Relaxed crystal structures

EuZn15Ge16As24P8 (P1), relaxed in r2SCAN:
{"group": "P1", "cell": {"a": 11.087, "b": 11.349, "c": 11.277, "alpha": 89.33, "beta": 89.27, "gamma": 90.36}, "sites": [["Eu", "1a", 0.4358, 0.296, 0.3409], ["Zn", "1a", 0.3789, 0.25, 0.8791], ["Zn", "1a", 0.3779, 0.7504, 0.3799], ["Zn", "1a", 0.3775, 0.7559, 0.8767], ["Zn", "1a", 0.1309, 0.0091, 0.3715], ["Zn", "1a", 0.1209, 0.0007, 0.8676], ["Zn", "1a", 0.1147, 0.5048, 0.3753], ["Zn", "1a", 0.119, 0.5, 0.8711], ["Zn", "1a", 0.8792, -0.0008, 0.1298], ["Zn", "1a", 0.8822, 0.0013, 0.6281], ["Zn", "1a", 0.8764, 0.4974, 0.1321], ["Zn", "1a", 0.8807, 0.5005, 0.6316], ["Zn", "1a", 0.6231, 0.2445, 0.1153], ["Zn", "1a", 0.6267, 0.2433, 0.6275], ["Zn", "1a", 0.6204, 0.7455, 0.1206], ["Zn", "1a", 0.6224, 0.7514, 0.6237], ["Ge", "1a", 0.1176, 0.2397, 0.1218], ["Ge", "1a", 0.1306, 0.2432, 0.6223], ["Ge", "1a", 0.1218, 0.7427, 0.1275], ["Ge", "1a", 0.124, 0.7457, 0.6271], ["Ge", "1a", 0.8762, 0.2426, 0.3729], ["Ge", "1a", 0.8794, 0.2434, 0.8688], ["Ge", "1a", 0.8839, 0.7484, 0.3719], ["Ge", "1a", 0.8766, 0.7434, 0.8734], ["Ge", "1a", 0.6312, 0.5045, 0.3875], ["Ge", "1a", 0.6233, 0.4921, 0.8789], ["Ge", "1a", 0.6286, 0.9827, 0.3764], ["Ge", "1a", 0.6246, 0.9921, 0.8773], ["Ge", "1a", 0.3686, 0.496, 0.1174], ["Ge", "1a", 0.3767, 0.5036, 0.6343], ["Ge", "1a", 0.3754, 0.9818, 0.1142], ["Ge", "1a", 0.3765, 0.9967, 0.6163], ["As", "1a", -0.0043, 0.3676, -0.001], ["As", "1a", -0.0015, 0.3681, 0.5016], ["As", "1a", -0.0002, 0.8697, -0.0005], ["As", "1a", 0.0064, 0.875, 0.4983], ["As", "1a", 0.5117, 0.0902, 0.2339], ["As", "1a", 0.4984, 0.1166, 0.7514], ["As", "1a", 0.496, 0.6162, 0.2525], ["As", "1a", 0.5004, 0.6264, 0.7589], ["As", "1a", 0.2501, 0.1178, -0.0015], ["As", "1a", 0.266, 0.134, 0.4893], ["As", "1a", 0.2475, 0.6262, -0.0053], ["As", "1a", 0.2494, 0.6207, 0.5022], ["As", "1a", 0.7533, 0.1193, -0.0024], ["As", "1a", 0.7483, 0.1169, 0.4985], ["As", "1a", 0.7502, 0.6176, 0.0012], ["As", "1a", 0.759, 0.6291, 0.5036], ["As", "1a", 0.7431, 0.369, 0.2555], ["As", "1a", 0.7513, 0.3694, 0.7506], ["As", "1a", 0.7531, 0.8646, 0.2483], ["As", "1a", 0.7524, 0.8717, 0.75], ["As", "1a", 0.225, 0.381, 0.2369], ["As", "1a", 0.2489, 0.3711, 0.7524], ["As", "1a", 0.2478, 0.8687, 0.25], ["As", "1a", 0.2501, 0.8737, 0.7465], ["P", "1a", -0.0014, 0.1227, 0.2509], ["P", "1a", 0.0033, 0.1258, 0.7463], ["P", "1a", -0.0023, 0.624, 0.251], ["P", "1a", 0, 0.6258, 0.7508], ["P", "1a", 0.4969, 0.3731, 0.0024], ["P", "1a", 0.5254, 0.4015, 0.5368], ["P", "1a", 0.5016, 0.8676, -0.004], ["P", "1a", 0.5, 0.8711, 0.5011]]}

GdZn15GaGe15As24P8 (P1), relaxed in r2SCAN:
{"group": "P1", "cell": {"a": 11.076, "b": 11.319, "c": 11.267, "alpha": 89.35, "beta": 89.24, "gamma": 90.44}, "sites": [["Gd", "1a", 0.4362, 0.298, 0.3367], ["Zn", "1a", 0.3786, 0.25, 0.8784], ["Zn", "1a", 0.3788, 0.7483, 0.3771], ["Zn", "1a", 0.3785, 0.7562, 0.8759], ["Zn", "1a", 0.1317, 0.0096, 0.3712], ["Zn", "1a", 0.1213, 0.0007, 0.8668], ["Zn", "1a", 0.1148, 0.5055, 0.3759], ["Zn", "1a", 0.1175, 0.5003, 0.8717], ["Zn", "1a", 0.8791, -0.001, 0.1297], ["Zn", "1a", 0.8822, 0.0006, 0.6284], ["Zn", "1a", 0.8735, 0.4955, 0.1338], ["Zn", "1a", 0.8806, 0.504, 0.6305], ["Zn", "1a", 0.6254, 0.2457, 0.115], ["Zn", "1a", 0.6255, 0.2453, 0.628], ["Zn", "1a", 0.6181, 0.7441, 0.1224], ["Zn", "1a", 0.6239, 0.751, 0.6225], ["Ge", "1a", 0.1172, 0.239, 0.1221], ["Ge", "1a", 0.1306, 0.245, 0.6204], ["Ge", "1a", 0.1209, 0.7429, 0.1273], ["Ge", "1a", 0.1245, 0.7461, 0.6272], ["Ge", "1a", 0.8748, 0.2423, 0.371], ["Ge", "1a", 0.8798, 0.2438, 0.8681], ["Ge", "1a", 0.8829, 0.7476, 0.3742], ["Ge", "1a", 0.8763, 0.7432, 0.8735], ["Ga", "1a", 0.6314, 0.5031, 0.3886], ["Ge", "1a", 0.624, 0.4922, 0.8791], ["Ge", "1a", 0.6305, 0.9827, 0.3782], ["Ge", "1a", 0.6247, 0.9917, 0.8775], ["Ge", "1a", 0.3705, 0.4998, 0.1159], ["Ge", "1a", 0.375, 0.5008, 0.635], ["Ge", "1a", 0.374, 0.9826, 0.115], ["Ge", "1a", 0.3789, 0.9981, 0.6144], ["As", "1a", -0.0047, 0.3682, 0], ["As", "1a", -0.003, 0.3686, 0.5005], ["As", "1a", -0.0003, 0.87, -0.0009], ["As", "1a", 0.0073, 0.8756, 0.4983], ["As", "1a", 0.5111, 0.0923, 0.2368], ["As", "1a", 0.4993, 0.1166, 0.7518], ["As", "1a", 0.4961, 0.6127, 0.2526], ["As", "1a", 0.501, 0.6248, 0.7573], ["As", "1a", 0.2499, 0.1182, -0.0014], ["As", "1a", 0.269, 0.1373, 0.486], ["As", "1a", 0.2461, 0.6267, -0.0065], ["As", "1a", 0.2501, 0.6207, 0.5028], ["As", "1a", 0.7533, 0.1191, -0.0031], ["As", "1a", 0.7489, 0.1177, 0.5], ["As", "1a", 0.7499, 0.6179, 0.0021], ["As", "1a", 0.7576, 0.6284, 0.5037], ["As", "1a", 0.7405, 0.367, 0.2565], ["As", "1a", 0.7522, 0.371, 0.7501], ["As", "1a", 0.753, 0.8641, 0.2484], ["As", "1a", 0.7519, 0.8714, 0.7505], ["As", "1a", 0.2283, 0.3812, 0.237], ["As", "1a", 0.2465, 0.3708, 0.7537], ["As", "1a", 0.2473, 0.8685, 0.2506], ["As", "1a", 0.2514, 0.8754, 0.7449], ["P", "1a", -0.0011, 0.122, 0.2514], ["P", "1a", 0.0043, 0.1259, 0.7451], ["P", "1a", -0.0033, 0.6238, 0.251], ["P", "1a", 0.0006, 0.6265, 0.7513], ["P", "1a", 0.4965, 0.3731, 0.002], ["P", "1a", 0.5159, 0.3938, 0.5324], ["P", "1a", 0.5017, 0.8686, -0.0024], ["P", "1a", 0.5001, 0.8704, 0.5001]]}

LiGdZn14Ge16As24P8 (P1), relaxed in r2SCAN:
{"group": "P1", "cell": {"a": 11.052, "b": 11.359, "c": 11.26, "alpha": 89.3, "beta": 89.23, "gamma": 90.53}, "sites": [["Gd", "1a", 0.4385, 0.2903, 0.3294], ["Zn", "1a", 0.3792, 0.251, 0.8808], ["Zn", "1a", 0.3772, 0.7504, 0.3801], ["Zn", "1a", 0.3781, 0.7552, 0.8745], ["Zn", "1a", 0.1303, 0.0099, 0.3699], ["Zn", "1a", 0.1212, 0.0007, 0.8675], ["Zn", "1a", 0.1144, 0.5046, 0.3748], ["Zn", "1a", 0.1178, 0.4987, 0.8716], ["Zn", "1a", 0.8778, 0.0004, 0.1275], ["Zn", "1a", 0.8828, 0.0002, 0.6282], ["Zn", "1a", 0.8711, 0.4938, 0.1338], ["Zn", "1a", 0.881, 0.5005, 0.6329], ["Li", "1a", 0.6277, 0.2474, 0.109], ["Zn", "1a", 0.626, 0.2459, 0.6275], ["Zn", "1a", 0.6204, 0.7467, 0.1208], ["Zn", "1a", 0.6219, 0.752, 0.6239], ["Ge", "1a", 0.1168, 0.2391, 0.1219], ["Ge", "1a", 0.1326, 0.2442, 0.6189], ["Ge", "1a", 0.1196, 0.7429, 0.1268], ["Ge", "1a", 0.124, 0.7461, 0.6272], ["Ge", "1a", 0.8738, 0.244, 0.3742], ["Ge", "1a", 0.8795, 0.2392, 0.8671], ["Ge", "1a", 0.8835, 0.7472, 0.3715], ["Ge", "1a", 0.8761, 0.7428, 0.8738], ["Ge", "1a", 0.6322, 0.5054, 0.3888], ["Ge", "1a", 0.6209, 0.4916, 0.8804], ["Ge", "1a", 0.6281, 0.9822, 0.3788], ["Ge", "1a", 0.6274, 0.9912, 0.877], ["Ge", "1a", 0.3689, 0.5001, 0.1149], ["Ge", "1a", 0.3746, 0.5016, 0.6331], ["Ge", "1a", 0.3753, 0.9814, 0.1162], ["Ge", "1a", 0.3787, 0.9988, 0.6156], ["As", "1a", -0.0065, 0.3665, -0.0009], ["As", "1a", -0.0018, 0.3684, 0.5015], ["As", "1a", -0.0011, 0.87, -0.0005], ["As", "1a", 0.0067, 0.8743, 0.4976], ["As", "1a", 0.5194, 0.0884, 0.2303], ["As", "1a", 0.4995, 0.1172, 0.7527], ["As", "1a", 0.4964, 0.6169, 0.2536], ["As", "1a", 0.501, 0.6239, 0.7558], ["As", "1a", 0.2502, 0.1174, -0.0003], ["As", "1a", 0.2704, 0.1362, 0.4842], ["As", "1a", 0.245, 0.6276, 0.9943], ["As", "1a", 0.2485, 0.6206, 0.5022], ["As", "1a", 0.7531, 0.1182, -0.0045], ["As", "1a", 0.7481, 0.1167, 0.5008], ["As", "1a", 0.749, 0.6173, 0.0017], ["As", "1a", 0.7587, 0.6301, 0.5065], ["As", "1a", 0.7361, 0.3676, 0.2601], ["As", "1a", 0.751, 0.3701, 0.7522], ["As", "1a", 0.7532, 0.8654, 0.2492], ["As", "1a", 0.7525, 0.8699, 0.7492], ["As", "1a", 0.2291, 0.3804, 0.2378], ["As", "1a", 0.2481, 0.3696, 0.7524], ["As", "1a", 0.2463, 0.8677, 0.2502], ["As", "1a", 0.2507, 0.8753, 0.7451], ["P", "1a", -0.0035, 0.1239, 0.2515], ["P", "1a", 0.0064, 0.1255, 0.7432], ["P", "1a", -0.0038, 0.6221, 0.2497], ["P", "1a", 0.0004, 0.6262, 0.7515], ["P", "1a", 0.4929, 0.3767, 0.004], ["P", "1a", 0.5155, 0.3939, 0.5266], ["P", "1a", 0.5013, 0.8679, -0.0045], ["P", "1a", 0.4993, 0.8705, 0.5022]]}

MnZn15Ge16As24P8 (P1), relaxed in r2SCAN:
{"group": "P1", "cell": {"a": 11.078, "b": 11.271, "c": 11.225, "alpha": 89.97, "beta": 89.73, "gamma": 89.98}, "sites": [["Mn", "1a", 0.3814, 0.2502, 0.3804], ["Zn", "1a", 0.3793, 0.2499, 0.8798], ["Zn", "1a", 0.3789, 0.7499, 0.3798], ["Zn", "1a", 0.3792, 0.7499, 0.8799], ["Zn", "1a", 0.1205, -0.0003, 0.3697], ["Zn", "1a", 0.1205, -0.0002, 0.8701], ["Zn", "1a", 0.1208, 0.4998, 0.3704], ["Zn", "1a", 0.1206, 0.4999, 0.8702], ["Zn", "1a", 0.879, 0.0001, 0.1298], ["Zn", "1a", 0.8792, 0.0001, 0.6296], ["Zn", "1a", 0.8792, 0.4997, 0.1301], ["Zn", "1a", 0.8792, 0.4997, 0.6298], ["Zn", "1a", 0.6207, 0.2501, 0.1203], ["Zn", "1a", 0.6211, 0.2496, 0.6205], ["Zn", "1a", 0.6211, 0.7497, 0.12], ["Zn", "1a", 0.6212, 0.7501, 0.6204], ["Ge", "1a", 0.1229, 0.2429, 0.1264], ["Ge", "1a", 0.1231, 0.243, 0.6283], ["Ge", "1a", 0.1235, 0.743, 0.1275], ["Ge", "1a", 0.1235, 0.743, 0.6274], ["Ge", "1a", 0.8762, 0.2431, 0.3725], ["Ge", "1a", 0.8758, 0.243, 0.8726], ["Ge", "1a", 0.8772, 0.7432, 0.3725], ["Ge", "1a", 0.8763, 0.743, 0.8725], ["Ge", "1a", 0.6247, 0.4948, 0.3778], ["Ge", "1a", 0.6238, 0.493, 0.8777], ["Ge", "1a", 0.6243, 0.9916, 0.3772], ["Ge", "1a", 0.6237, 0.9931, 0.8774], ["Ge", "1a", 0.376, 0.4941, 0.1216], ["Ge", "1a", 0.3767, 0.4948, 0.6243], ["Ge", "1a", 0.3764, 0.9914, 0.1208], ["Ge", "1a", 0.376, 0.9917, 0.6234], ["As", "1a", -0.0007, 0.3694, -0.0005], ["As", "1a", 0, 0.3692, 0.5001], ["As", "1a", -0.0003, 0.8694, 0.0001], ["As", "1a", 0.0002, 0.8697, 0.4999], ["As", "1a", 0.5012, 0.1157, 0.2476], ["As", "1a", 0.4997, 0.1192, 0.7499], ["As", "1a", 0.4998, 0.6198, 0.2498], ["As", "1a", 0.5005, 0.6206, 0.7512], ["As", "1a", 0.2499, 0.1199, -0.0009], ["As", "1a", 0.2483, 0.1182, 0.5019], ["As", "1a", 0.2495, 0.6208, -0.0012], ["As", "1a", 0.2499, 0.6201, 0.4997], ["As", "1a", 0.7497, 0.1203, 0.0007], ["As", "1a", 0.7497, 0.1199, 0.5001], ["As", "1a", 0.7504, 0.6199, 0.0005], ["As", "1a", 0.7511, 0.6211, 0.5006], ["As", "1a", 0.7496, 0.3703, 0.2498], ["As", "1a", 0.7498, 0.37, 0.7495], ["As", "1a", 0.7507, 0.8694, 0.2494], ["As", "1a", 0.7502, 0.8704, 0.7495], ["As", "1a", 0.2487, 0.3713, 0.2479], ["As", "1a", 0.2502, 0.3703, 0.7507], ["As", "1a", 0.25, 0.87, 0.2502], ["As", "1a", 0.2496, 0.8692, 0.7513], ["P", "1a", -0.0001, 0.1244, 0.2498], ["P", "1a", -0.0007, 0.1243, 0.7504], ["P", "1a", 0.0002, 0.624, 0.2501], ["P", "1a", -0.0002, 0.6242, 0.7499], ["P", "1a", 0.4998, 0.3744, 0.0001], ["P", "1a", 0.5024, 0.3785, 0.503], ["P", "1a", 0.5004, 0.8732, -0.001], ["P", "1a", 0.4999, 0.8738, 0.5001]]}

MnZn15Ge16As24P8 (P1), relaxed in HSEsol:
{"group": "P1", "cell": {"a": 10.985, "b": 11.251, "c": 11.206, "alpha": 89.98, "beta": 89.8, "gamma": 89.99}, "sites": [["Mn", "1a", 0.381, 0.25, 0.3803], ["Zn", "1a", 0.379, 0.2496, 0.8795], ["Zn", "1a", 0.3786, 0.7496, 0.3795], ["Zn", "1a", 0.379, 0.7496, 0.8797], ["Zn", "1a", 0.1211, -0.0005, 0.3699], ["Zn", "1a", 0.1208, -0.0006, 0.8706], ["Zn", "1a", 0.1213, 0.4995, 0.3709], ["Zn", "1a", 0.1209, 0.4995, 0.8704], ["Zn", "1a", 0.8786, -0.0002, 0.1296], ["Zn", "1a", 0.879, -0.0002, 0.6292], ["Zn", "1a", 0.879, 0.4993, 0.1298], ["Zn", "1a", 0.8788, 0.4994, 0.6295], ["Zn", "1a", 0.6211, 0.25, 0.1206], ["Zn", "1a", 0.6215, 0.2491, 0.6209], ["Zn", "1a", 0.6218, 0.7493, 0.1204], ["Zn", "1a", 0.6219, 0.7498, 0.6207], ["Ge", "1a", 0.1229, 0.2431, 0.1262], ["Ge", "1a", 0.123, 0.2431, 0.6285], ["Ge", "1a", 0.1235, 0.7432, 0.1274], ["Ge", "1a", 0.1235, 0.7432, 0.6275], ["Ge", "1a", 0.8764, 0.2433, 0.3726], ["Ge", "1a", 0.8758, 0.2432, 0.8727], ["Ge", "1a", 0.8777, 0.7434, 0.3726], ["Ge", "1a", 0.8765, 0.7432, 0.8726], ["Ge", "1a", 0.6248, 0.4952, 0.3777], ["Ge", "1a", 0.6238, 0.4933, 0.8776], ["Ge", "1a", 0.6243, 0.9917, 0.3773], ["Ge", "1a", 0.6238, 0.9933, 0.8773], ["Ge", "1a", 0.3761, 0.4946, 0.1214], ["Ge", "1a", 0.3769, 0.4953, 0.6246], ["Ge", "1a", 0.3767, 0.9914, 0.1207], ["Ge", "1a", 0.3761, 0.9916, 0.6239], ["As", "1a", -0.0007, 0.3675, -0.0005], ["As", "1a", 0.0002, 0.3672, 0.5002], ["As", "1a", -0.0003, 0.8676, 0.0002], ["As", "1a", 0.0005, 0.868, 0.4998], ["As", "1a", 0.502, 0.1133, 0.247], ["As", "1a", 0.4998, 0.1172, 0.75], ["As", "1a", 0.4998, 0.618, 0.2498], ["As", "1a", 0.5007, 0.6191, 0.7515], ["As", "1a", 0.25, 0.1199, 0.0011], ["As", "1a", 0.2478, 0.1176, 0.5048], ["As", "1a", 0.2494, 0.6212, 0.0006], ["As", "1a", 0.2499, 0.6203, 0.5019], ["As", "1a", 0.7498, 0.1205, -0.0013], ["As", "1a", 0.7499, 0.12, 0.4979], ["As", "1a", 0.7507, 0.6199, -0.0015], ["As", "1a", 0.7516, 0.6213, 0.4984], ["As", "1a", 0.7495, 0.3705, 0.252], ["As", "1a", 0.7497, 0.37, 0.7515], ["As", "1a", 0.7507, 0.8695, 0.2516], ["As", "1a", 0.7503, 0.8706, 0.7516], ["As", "1a", 0.2484, 0.3721, 0.2451], ["As", "1a", 0.2505, 0.3705, 0.7487], ["As", "1a", 0.2503, 0.8702, 0.248], ["As", "1a", 0.2498, 0.8691, 0.7496], ["P", "1a", 0.0001, 0.1265, 0.2498], ["P", "1a", -0.0007, 0.1264, 0.7506], ["P", "1a", 0.0004, 0.626, 0.2502], ["P", "1a", -0.0002, 0.6262, 0.7498], ["P", "1a", 0.4999, 0.3765, 0], ["P", "1a", 0.5032, 0.3811, 0.5036], ["P", "1a", 0.5006, 0.8749, -0.0012], ["P", "1a", 0.4999, 0.8757, 0.5002]]}

MnBeZn14Ge16As24P8 (P1), relaxed in r2SCAN:
{"group": "P1", "cell": {"a": 11.065, "b": 11.23, "c": 11.192, "alpha": 89.96, "beta": 89.71, "gamma": 89.97}, "sites": [["Mn", "1a", 0.383, 0.2521, 0.3824], ["Zn", "1a", 0.3812, 0.2488, 0.8779], ["Zn", "1a", 0.3797, 0.7494, 0.3799], ["Zn", "1a", 0.3796, 0.7505, 0.88], ["Zn", "1a", 0.1206, -0.0007, 0.3696], ["Zn", "1a", 0.1203, -0.0004, 0.8701], ["Zn", "1a", 0.1209, 0.5001, 0.3702], ["Zn", "1a", 0.1206, 0.5001, 0.8704], ["Zn", "1a", 0.8787, -0.0001, 0.1304], ["Zn", "1a", 0.8771, 0.0022, 0.6285], ["Zn", "1a", 0.879, 0.4999, 0.1299], ["Zn", "1a", 0.8774, 0.4977, 0.6308], ["Zn", "1a", 0.621, 0.2501, 0.1202], ["Be", "1a", 0.6228, 0.2497, 0.6219], ["Zn", "1a", 0.6212, 0.7496, 0.1204], ["Zn", "1a", 0.6209, 0.7501, 0.6204], ["Ge", "1a", 0.122, 0.2428, 0.1261], ["Ge", "1a", 0.1232, 0.243, 0.6283], ["Ge", "1a", 0.1236, 0.743, 0.1274], ["Ge", "1a", 0.1245, 0.7427, 0.6274], ["Ge", "1a", 0.8749, 0.2435, 0.3749], ["Ge", "1a", 0.8742, 0.2428, 0.8704], ["Ge", "1a", 0.877, 0.7433, 0.3728], ["Ge", "1a", 0.8762, 0.7429, 0.8724], ["Ge", "1a", 0.6256, 0.4912, 0.3808], ["Ge", "1a", 0.6232, 0.4908, 0.8751], ["Ge", "1a", 0.6235, 0.9946, 0.38], ["Ge", "1a", 0.6244, 0.9957, 0.8751], ["Ge", "1a", 0.3764, 0.4938, 0.1217], ["Ge", "1a", 0.3789, 0.4915, 0.6248], ["Ge", "1a", 0.3766, 0.9916, 0.1208], ["Ge", "1a", 0.3778, 0.9945, 0.6231], ["As", "1a", -0.002, 0.3696, -0.0016], ["As", "1a", 0.0004, 0.3699, 0.5003], ["As", "1a", -0.0006, 0.8695, 0.0003], ["As", "1a", -0.0001, 0.8701, 0.5001], ["As", "1a", 0.5007, 0.1167, 0.2479], ["As", "1a", 0.5066, 0.1262, 0.7431], ["As", "1a", 0.5008, 0.6174, 0.2519], ["As", "1a", 0.5, 0.6205, 0.7511], ["As", "1a", 0.2503, 0.1197, -0.0015], ["As", "1a", 0.2483, 0.1187, 0.5009], ["As", "1a", 0.25, 0.621, -0.0012], ["As", "1a", 0.2518, 0.6184, 0.4997], ["As", "1a", 0.7503, 0.1204, 0.0007], ["As", "1a", 0.7431, 0.1274, 0.507], ["As", "1a", 0.7497, 0.6183, -0.001], ["As", "1a", 0.7512, 0.6207, 0.5012], ["As", "1a", 0.7502, 0.37, 0.2499], ["As", "1a", 0.7437, 0.3635, 0.7429], ["As", "1a", 0.7498, 0.8712, 0.2514], ["As", "1a", 0.7503, 0.8705, 0.7489], ["As", "1a", 0.2487, 0.371, 0.248], ["As", "1a", 0.2499, 0.3698, 0.7515], ["As", "1a", 0.2505, 0.8696, 0.2503], ["As", "1a", 0.251, 0.8706, 0.7512], ["P", "1a", -0.0012, 0.1241, 0.2511], ["P", "1a", -0.0006, 0.1238, 0.75], ["P", "1a", -0.0001, 0.6241, 0.25], ["P", "1a", -0.0006, 0.6236, 0.7499], ["P", "1a", 0.4998, 0.3738, -0.0003], ["P", "1a", 0.5104, 0.3701, 0.5113], ["P", "1a", 0.5011, 0.8749, -0.0023], ["P", "1a", 0.4996, 0.8742, 0.5003]]}

MnZn15Ge16SbAs24P7 (P1), relaxed in r2SCAN:
{"group": "P1", "cell": {"a": 11.124, "b": 11.303, "c": 11.278, "alpha": 90.05, "beta": 89.86, "gamma": 90.07}, "sites": [["Mn", "1a", 0.3608, 0.2311, 0.3628], ["Zn", "1a", 0.3789, 0.2501, 0.8804], ["Zn", "1a", 0.379, 0.7489, 0.3804], ["Zn", "1a", 0.3786, 0.7494, 0.8808], ["Zn", "1a", 0.1202, -0.0009, 0.3691], ["Zn", "1a", 0.1207, 0.0002, 0.8708], ["Zn", "1a", 0.1199, 0.5016, 0.3719], ["Zn", "1a", 0.1172, 0.5012, 0.8717], ["Zn", "1a", 0.8794, 0.0004, 0.1301], ["Zn", "1a", 0.8809, -0.0017, 0.6306], ["Zn", "1a", 0.8824, 0.5007, 0.1283], ["Zn", "1a", 0.8789, 0.5002, 0.6287], ["Zn", "1a", 0.6222, 0.2509, 0.119], ["Zn", "1a", 0.6334, 0.2359, 0.6318], ["Zn", "1a", 0.6222, 0.75, 0.1183], ["Zn", "1a", 0.6212, 0.7488, 0.6195], ["Ge", "1a", 0.1223, 0.2438, 0.1247], ["Ge", "1a", 0.1215, 0.2437, 0.6306], ["Ge", "1a", 0.124, 0.7438, 0.1278], ["Ge", "1a", 0.122, 0.745, 0.6276], ["Ge", "1a", 0.8774, 0.2435, 0.3716], ["Ge", "1a", 0.876, 0.2429, 0.8738], ["Ge", "1a", 0.8783, 0.7447, 0.3725], ["Ge", "1a", 0.8762, 0.7434, 0.8723], ["Ge", "1a", 0.6318, 0.4997, 0.3684], ["Ge", "1a", 0.6235, 0.493, 0.8775], ["Ge", "1a", 0.6249, 0.9905, 0.3772], ["Ge", "1a", 0.6236, 0.9906, 0.8789], ["Ge", "1a", 0.3765, 0.4951, 0.1207], ["Ge", "1a", 0.3679, 0.4995, 0.6321], ["Ge", "1a", 0.378, 0.9895, 0.1195], ["Ge", "1a", 0.3766, 0.9901, 0.6252], ["As", "1a", -0.001, 0.3688, -0.0009], ["As", "1a", 0.0002, 0.3692, 0.5004], ["As", "1a", -0.0002, 0.8697, 0.0003], ["As", "1a", 0.0005, 0.8708, 0.4996], ["As", "1a", 0.5042, 0.1131, 0.2441], ["As", "1a", 0.5, 0.1163, 0.7537], ["As", "1a", 0.5006, 0.6228, 0.2468], ["As", "1a", 0.5, 0.6223, 0.753], ["As", "1a", 0.2507, 0.1196, -0.0001], ["As", "1a", 0.244, 0.1141, 0.5075], ["As", "1a", 0.2486, 0.6212, -0.0011], ["As", "1a", 0.2476, 0.6224, 0.5022], ["As", "1a", 0.7499, 0.1196, 0.0005], ["As", "1a", 0.7545, 0.1162, 0.4983], ["As", "1a", 0.7513, 0.6197, -0.0001], ["As", "1a", 0.7528, 0.6223, 0.4981], ["As", "1a", 0.7543, 0.3708, 0.2454], ["As", "1a", 0.7521, 0.3703, 0.7511], ["As", "1a", 0.7512, 0.8693, 0.249], ["As", "1a", 0.7498, 0.8698, 0.7494], ["As", "1a", 0.245, 0.3747, 0.245], ["As", "1a", 0.2458, 0.3709, 0.7558], ["As", "1a", 0.2511, 0.8702, 0.2503], ["As", "1a", 0.2494, 0.8689, 0.7526], ["P", "1a", 0.0011, 0.1251, 0.2494], ["P", "1a", -0.0014, 0.1243, 0.7516], ["P", "1a", 0.0008, 0.6255, 0.2502], ["P", "1a", -0.0011, 0.6253, 0.7494], ["P", "1a", 0.5, 0.3747, 0], ["Sb", "1a", 0.4984, 0.3648, 0.499], ["P", "1a", 0.5007, 0.8712, -0.0013], ["P", "1a", 0.5, 0.8736, 0.5003]]}

CmZn15GaGe15As24P8 (P1), relaxed in r2SCAN:
{"group": "P1", "cell": {"a": 11.08, "b": 11.323, "c": 11.269, "alpha": 89.33, "beta": 89.23, "gamma": 90.46}, "sites": [["Cm", "1a", 0.4364, 0.2989, 0.3353], ["Zn", "1a", 0.3786, 0.25, 0.8784], ["Zn", "1a", 0.3787, 0.7483, 0.3771], ["Zn", "1a", 0.3785, 0.7563, 0.8757], ["Zn", "1a", 0.1318, 0.0097, 0.371], ["Zn", "1a", 0.1213, 0.0007, 0.8668], ["Zn", "1a", 0.1142, 0.506, 0.3763], ["Zn", "1a", 0.1174, 0.5003, 0.8716], ["Zn", "1a", 0.8791, -0.0011, 0.1296], ["Zn", "1a", 0.8823, 0.0007, 0.6283], ["Zn", "1a", 0.8735, 0.4955, 0.1337], ["Zn", "1a", 0.8806, 0.504, 0.6306], ["Zn", "1a", 0.6258, 0.2457, 0.1147], ["Zn", "1a", 0.6255, 0.2452, 0.6281], ["Zn", "1a", 0.6181, 0.7441, 0.1224], ["Zn", "1a", 0.6239, 0.751, 0.6226], ["Ge", "1a", 0.1168, 0.239, 0.1217], ["Ge", "1a", 0.1306, 0.2451, 0.6204], ["Ge", "1a", 0.1208, 0.743, 0.1273], ["Ge", "1a", 0.1244, 0.7463, 0.6272], ["Ge", "1a", 0.8748, 0.2423, 0.3709], ["Ge", "1a", 0.8798, 0.2438, 0.8678], ["Ge", "1a", 0.883, 0.7477, 0.3742], ["Ge", "1a", 0.8762, 0.7432, 0.8735], ["Ga", "1a", 0.6317, 0.5033, 0.3887], ["Ge", "1a", 0.6239, 0.4922, 0.8792], ["Ge", "1a", 0.6307, 0.9822, 0.3784], ["Ge", "1a", 0.6248, 0.9916, 0.8774], ["Ge", "1a", 0.3702, 0.5, 0.1157], ["Ge", "1a", 0.375, 0.501, 0.6352], ["Ge", "1a", 0.3741, 0.9823, 0.1148], ["Ge", "1a", 0.379, 0.998, 0.6144], ["As", "1a", -0.005, 0.3682, -0.0002], ["As", "1a", -0.0032, 0.3685, 0.5006], ["As", "1a", -0.0003, 0.87, -0.001], ["As", "1a", 0.0074, 0.8758, 0.4983], ["As", "1a", 0.5119, 0.0913, 0.2362], ["As", "1a", 0.4993, 0.1165, 0.7519], ["As", "1a", 0.496, 0.6127, 0.2527], ["As", "1a", 0.501, 0.6249, 0.7575], ["As", "1a", 0.2499, 0.1182, -0.0013], ["As", "1a", 0.269, 0.1373, 0.486], ["As", "1a", 0.246, 0.6269, -0.0067], ["As", "1a", 0.2501, 0.6208, 0.5029], ["As", "1a", 0.7535, 0.119, -0.0033], ["As", "1a", 0.7488, 0.1177, 0.4999], ["As", "1a", 0.7498, 0.6179, 0.0022], ["As", "1a", 0.7577, 0.6286, 0.5038], ["As", "1a", 0.7406, 0.3671, 0.2565], ["As", "1a", 0.7521, 0.371, 0.7501], ["As", "1a", 0.7531, 0.8639, 0.2485], ["As", "1a", 0.7519, 0.8714, 0.7504], ["As", "1a", 0.2265, 0.3824, 0.2363], ["As", "1a", 0.2465, 0.3708, 0.7538], ["As", "1a", 0.2473, 0.8684, 0.2506], ["As", "1a", 0.2514, 0.8755, 0.7449], ["P", "1a", -0.0012, 0.1219, 0.2513], ["P", "1a", 0.0043, 0.1259, 0.745], ["P", "1a", -0.0035, 0.624, 0.251], ["P", "1a", 0.0006, 0.6266, 0.7513], ["P", "1a", 0.4963, 0.3731, 0.0022], ["P", "1a", 0.5162, 0.3942, 0.533], ["P", "1a", 0.5017, 0.8684, -0.0026], ["P", "1a", 0.5, 0.8702, 0.5002]]}

CmAs (Fm-3m), relaxed in r2SCAN:
{"group": "Fm-3m", "cell": {"a": 5.939}, "sites": [["Cm", "4a", 0, 0, 0], ["As", "4b", 0.5, 0.5, 0.5]]}
